Relaxed crystal structures

VO(OH) (Pna21), relaxed in r2SCAN:
{"group": "Pna2_1", "cell": {"a": 5.107, "b": 5.796, "c": 4.445}, "sites": [["V", "4a", 0.2678, 0.8793, 0.985], ["O", "4a", 0.413, 0.1303, 0.2491], ["O", "4a", 0.5582, 0.3645, 0.7603], ["H", "4a", 0.5026, 0.2754, 0.9419]]}

V3O4 (I41md), relaxed in r2SCAN:
{"group": "I4_1md", "cell": {"a": 5.892, "c": 8.639}, "sites": [["V", "4a", 0, 0, 0], ["V", "8b", 0, 0.2386, 0.617], ["O", "8b", 0, 0.2497, 0.8572], ["O", "8b", 0, 0.2331, 0.3737]]}

V3O4 (I41/amd), relaxed in r2SCAN:
{"group": "I4_1/amd", "origin": 2, "cell": {"a": 5.892, "c": 8.641}, "sites": [["V", "4a", 0, 0.75, 0.125], ["V", "8d", 0, 0, 0.5], ["O", "16h", 0, 0.0082, 0.2583]]}

V3O4 (Fdd2), relaxed in r2SCAN:
{"group": "Fdd2", "cell": {"a": 9.951, "b": 9.763, "c": 5.803}, "sites": [["V", "8a", 0, 0, 0], ["V", "16b", 0.2485, 0.9785, 0.2387], ["O", "16b", 0.1663, 0.1231, 0.004], ["O", "16b", 0.1705, 0.116, 0.4738]]}

V3O4 (Fdd2), relaxed in r2SCANh:
{"group": "Fdd2", "cell": {"a": 10.051, "b": 9.636, "c": 5.841}, "sites": [["V", "8a", 0, 0, 0], ["V", "16b", 0.246, 0.9756, 0.2431], ["O", "16b", 0.1646, 0.1223, 0.0081], ["O", "16b", 0.1703, 0.1145, 0.4774]]}

SrV2H7 (C2/c), relaxed in r2SCAN:
{"group": "C2/c", "cell": {"a": 6.825, "b": 6.82, "c": 9.043, "beta": 112.37}, "sites": [["Sr", "4e", 0, 0.6129, 0.25], ["V", "8f", 0.0828, 0.8586, -0.0989], ["H", "4e", 0, -0.0442, 0.25], ["H", "8f", 0.345, 0.7535, 0.2536], ["H", "8f", 0.8804, 0.9039, -0.013], ["H", "8f", 0.1304, 0.6216, 0.0035]]}
